Relaxed structures from a DFT study of a 3-layer stack of MoS2 in AbA BcB AbA stacking; sites lettered from the bottom, anions in capitals

They can include metastable forms, forms that only their symmetry keeps from distorting, and reference structures, such as a clean host or a free molecule. Many lattices were held, and may come from another functional.

A free-standing sheet (3 Mo and 6 S atoms), relaxed in optB86b-vdW:
9
Lattice="2.7376 -1.5805 0 2.7376 1.5805 0 0 0 30" pbc="T T F"
S 0 0 7.245
Mo 1.825 0 8.817
S 0 0 10.389
S 1.825 0 13.428
Mo 3.65 0 15
S 1.825 0 16.572
S 0 0 19.611
Mo 1.825 0 21.183
S 0 0 22.755
